Relaxed point defects in NaLi5Ga7AlSb2Te12 (P1)

Each is one defect in a periodic cell, named by the atoms that it adds and removes. Nearby atoms may have rearranged, and its site needn't be the most stable one. Unless it was free, the lattice is the bulk crystal's, which may come from another functional.

Ga in place of one Li atom (Al2Ga15Li9Na2Sb4Te24, charge +1, atomic moments summing to 0.6 μB), relaxed in r2SCAN:
56
Lattice="-0.0139 -7.0548 9.0647 6.8753 -9.3456 -0.0678 12.8502 2.3022 9.0328" pbc="T T T"
Te 4.029 -2.189 2.505
Na 2.743 -4.827 3.033
Ga 9.796 -9.287 3.175
Te 5.805 -5.788 3.7
Te 11.834 -7.873 4.212
Ga 5.156 -3.348 4.591
Te 7.84 -9.631 4.903
Ga 10.922 -5.432 5.246
Li 6.878 -7.208 5.741
Sb 7.037 -1.93 5.77
Te 3.103 -3.912 6.221
Al 12.713 -8.963 6.459
Li 8.837 -10.957 7.037
Te 8.864 -5.781 7.076
Li 11.966 -1.459 7.215
Te 4.849 -7.615 7.518
Te 14.663 -7.587 7.516
Ga 7.924 -3.411 7.805
Te 10.733 -9.287 8.107
Ga 3.975 -5.27 8.296
Ga 13.845 -5.233 8.347
Te 6.822 -11.368 8.856
Te 9.84 -1.992 8.901
Ga 0.178 -7.097 9.141
Ga 10.039 -6.983 9.152
Te 5.961 -4 9.449
Te 15.766 -3.835 9.398
Li 15.814 -8.903 9.633
Li 5.924 -8.92 9.665
Sb 8.933 -14.891 10.156
Sb 11.939 -5.504 10.256
Na 11.886 -10.765 10.362
Te 17.9 -7.52 10.689
Te 8.038 -7.539 10.776
Ga 7.719 -12.619 10.972
Ga 10.783 -3.181 11.054
Li 16.794 -5.277 11.526
Te 13.983 -9.152 11.61
Li 7.057 -5.16 11.612
Te 12.719 -1.738 12.071
Te 9.634 -11.182 12.22
Ga 12.87 -6.904 12.357
Te 15.732 -12.853 12.756
Ga 18.749 -8.747 12.823
Ga 8.927 -8.709 12.939
Te 14.751 -5.414 13.465
Ga 15.029 -10.469 13.625
Te 10.881 -7.344 14.048
Li 13.665 -3.018 14.347
Sb 16.901 -9.023 14.782
Li 9.856 -4.936 14.897
Te 13 -10.882 15.331
Al 15.681 -6.699 15.59
Te 18.715 -12.905 16.093
Ga 17.775 -10.563 16.811
Te 13.979 -7.14 17.514
